Relaxed structures: P6/mmm YB2(11-20) on R-3c AlF3(11-20)

3 cells of YB2(11-20) on 2 of AlF3(11-20), with [1-101] along [2-201]; the film is strained by +4.2% and +0.3% in the plane and −0.6% along its normal. The learned potential PET-MAD placed the film on the substrate, for up to three pairs of terminations. DFT then relaxed up to 6 Å on each side of the interface, with the rest of the substrate held and the rest of the film rigid, and the same atoms of each slab alone.

The interface (32 Al, 42 B, 96 F and 21 Y atoms), relaxed in r2SCAN+rVV10:
191
Lattice="0.3954 6.9142 0 -9.9938 0 0 0 0 44.8" pbc="T T F"
F -6.765 2.94 6.647
F -1.768 2.94 6.647
F -8.382 0.502 6.825
F -3.385 0.502 6.825
F -7.168 5.192 7.685
F -2.171 5.192 7.685
Al -7.265 3.441 8.125
Al -2.268 3.441 8.125
Al -7.545 0.018 8.161
Al -2.548 0.018 8.161
F -7.348 1.727 8.768
F -2.352 1.727 8.768
F -8.813 3.756 8.944
F -3.816 3.756 8.944
F -5.569 6.61 8.946
F -0.572 6.61 8.946
F -6.228 3.814 9.504
F -1.231 3.814 9.504
F -8.137 6.534 9.567
F -3.14 6.534 9.567
F -9.879 1.722 10.006
F -4.882 1.722 10.006
Al -5.02 0.002 10.476
Al -0.023 0.002 10.476
Al -9.772 3.446 10.466
Al -4.775 3.446 10.466
F -4.708 5.179 10.94
F 0.289 5.179 10.94
F -6.51 0.338 11.408
F -1.513 0.338 11.408
F -8.286 3.12 11.408
F -3.289 3.12 11.408
F -9.002 0.34 11.937
F -4.005 0.34 11.937
F -5.803 3.111 11.916
F -0.806 3.111 11.916
F -7.199 5.186 12.393
F -2.202 5.186 12.393
Al -7.495 0 12.877
Al -2.498 0 12.877
Al -7.298 3.457 12.877
Al -2.301 3.457 12.877
F -7.396 1.729 13.362
F -2.4 1.729 13.362
F -8.779 3.806 13.834
F -3.782 3.806 13.834
F -5.618 6.565 13.834
F -0.621 6.565 13.834
F -6.281 3.806 14.318
F -1.284 3.806 14.318
F -8.117 6.565 14.318
F -3.12 6.565 14.318
F -4.898 1.729 14.79
F 0.099 1.729 14.79
Al -4.997 0 15.275
Al 0 0 15.275
Al -4.799 3.457 15.275
Al 0.198 3.457 15.275
F -4.7 5.186 15.759
F 0.297 5.186 15.759
F -6.479 0.349 16.231
F -1.482 0.349 16.231
F -8.314 3.108 16.231
F -3.318 3.108 16.231
F -8.977 0.349 16.716
F -3.98 0.349 16.716
F -5.816 3.108 16.716
F -0.819 3.108 16.716
F -7.199 5.186 17.188
F -2.202 5.186 17.188
Al -7.495 0 17.672
Al -2.498 0 17.672
Al -7.298 3.457 17.672
Al -2.301 3.457 17.672
F -7.396 1.729 18.157
F -2.4 1.729 18.157
F -8.779 3.806 18.629
F -3.782 3.806 18.629
F -5.618 6.565 18.629
F -0.621 6.565 18.629
F -6.281 3.806 19.113
F -1.284 3.806 19.113
F -8.117 6.565 19.113
F -3.12 6.565 19.113
F -4.898 1.729 19.585
F 0.099 1.729 19.585
Al -4.997 0 20.07
Al 0 0 20.07
Al -4.799 3.457 20.07
Al 0.198 3.457 20.07
F -4.688 5.18 20.554
F 0.285 5.18 20.551
F -6.511 0.376 20.937
F -8.294 3.098 21.016
F -3.278 3.082 20.962
F -1.521 0.322 21.05
F -8.949 0.28 21.54
F -4.036 0.383 21.545
F -5.745 3.063 21.527
F -0.807 3.137 21.542
F -7.134 5.145 21.974
F -2.308 5.192 22.055
Al -7.21 3.429 22.443
Al -2.333 3.437 22.418
Al -2.629 0.008 22.535
Al -6.962 6.888 22.474
F -7.376 1.729 22.922
F -2.435 1.733 22.963
F -3.834 3.736 23.338
F -5.538 6.53 23.327
F -0.695 6.508 23.346
F -8.683 3.872 23.358
F -1.371 3.8 23.922
F -9.891 1.758 23.966
F -6.255 3.685 24.014
F -8.035 6.597 23.96
F -3.066 6.677 24.192
Al -0.002 0.021 24.603
Al 0.198 3.489 24.603
Al -4.683 3.459 24.844
F -4.855 1.719 24.886
F 0.286 5.208 25.162
F -4.665 5.107 25.466
Al -4.652 0.049 25.679
F -6.435 0.148 25.845
F -3.2 3.244 25.779
F -0.749 0.659 25.977
F -9.159 2.852 26.019
Y -3.241 4.191 27.82
B -3.957 0.063 27.899
Y -0.041 1.81 27.864
Y -6.516 6.39 27.886
B -6.171 3.617 28.231
B -2.961 1.343 28.291
B -7.133 2.329 28.322
B -0.378 4.645 28.288
B -9.376 5.907 28.307
B -2.247 2.242 29.517
B -5.443 4.526 29.549
B -4.279 6.046 29.533
B -7.895 1.396 29.561
Y -5.064 1.809 29.636
B -1.075 3.713 29.575
B -8.665 6.834 29.59
Y -8.264 4.118 29.679
Y -1.498 6.424 29.655
Y -0.076 1.82 31.228
Y -3.269 4.126 31.211
Y -6.461 6.43 31.224
B -3.677 6.809 31.246
B -2.891 1.417 31.286
B -7.253 2.202 31.291
B -6.053 3.748 31.286
B -0.469 4.507 31.297
B -9.281 6.053 31.294
B -7.858 1.448 32.88
Y -5.066 1.821 32.881
B -2.273 2.195 32.881
B -1.063 3.753 32.88
Y -8.266 4.126 32.881
B -5.472 4.5 32.881
B -4.263 6.058 32.88
Y -1.471 6.431 32.881
B -8.672 6.804 32.881
B -2.863 1.444 34.487
Y -0.067 1.823 34.547
B -7.265 2.2 34.487
B -6.063 3.749 34.487
Y -3.266 4.127 34.547
B -0.471 4.505 34.487
B -9.262 6.054 34.487
Y -6.466 6.432 34.547
B -3.67 6.81 34.487
Y -5.063 1.822 36.131
Y -8.263 4.126 36.131
Y -1.468 6.431 36.131
B -7.89 1.414 36.206
B -2.238 2.23 36.203
B -1.096 3.719 36.206
B -5.437 4.534 36.203
B -4.295 6.023 36.206
B -8.637 6.839 36.203
B -3.959 0.001 37.534
B -2.968 1.338 37.535
B -7.159 2.305 37.534
B -6.167 3.642 37.535
B -0.364 4.61 37.534
B -9.367 5.947 37.535
Y -0.066 1.822 37.941
Y -3.265 4.127 37.941
Y -6.465 6.432 37.941

The strained slab of P6/mmm YB2(11-20) alone (42 B and 21 Y atoms), relaxed in r2SCAN+rVV10:
63
Lattice="0.3954 6.9142 0 -9.9938 0 0 0 0 24" pbc="T T F"
Y 0.086 1.747 6.982
Y -3.113 4.052 6.982
Y -6.313 6.357 6.982
B -2.828 1.248 7.362
B -6.992 2.246 7.363
B -6.028 3.553 7.362
B -0.197 4.551 7.363
B -9.227 5.858 7.362
B -3.397 6.856 7.363
B -7.729 1.337 8.675
B -2.092 2.158 8.674
B -0.935 3.642 8.675
B -5.291 4.462 8.674
B -4.134 5.947 8.675
B -8.491 6.767 8.674
Y -4.91 1.747 8.768
Y -8.109 4.052 8.768
Y -1.315 6.357 8.768
Y 0.087 1.748 10.338
Y -3.112 4.052 10.338
Y -6.312 6.357 10.338
B -2.714 1.364 10.403
B -7.105 2.132 10.403
B -5.914 3.669 10.403
B -0.31 4.437 10.403
B -9.113 5.973 10.403
B -3.51 6.741 10.403
B -7.702 1.374 11.999
Y -4.911 1.747 12
B -2.117 2.121 12
B -0.908 3.679 11.999
Y -8.11 4.052 12
B -5.317 4.425 12
B -4.107 5.983 11.999
Y -1.316 6.356 12
B -8.516 6.73 12
B -2.708 1.37 13.606
B -7.11 2.126 13.606
B -5.907 3.675 13.606
B -0.315 4.431 13.606
B -9.107 5.979 13.606
B -3.515 6.735 13.606
Y 0.088 1.748 13.666
Y -3.111 4.053 13.666
Y -6.311 6.358 13.666
Y -4.908 1.747 15.249
Y -8.107 4.052 15.249
Y -1.313 6.357 15.249
B -7.735 1.339 15.325
B -2.083 2.155 15.322
B -0.941 3.644 15.325
B -5.282 4.46 15.322
B -4.14 5.949 15.325
B -8.482 6.765 15.322
B -2.812 1.263 16.653
B -7.003 2.231 16.653
B -6.012 3.568 16.653
B -0.209 4.536 16.653
B -9.211 5.873 16.653
B -3.408 6.84 16.653
Y 0.09 1.748 17.06
Y -3.11 4.053 17.06
Y -6.309 6.357 17.06
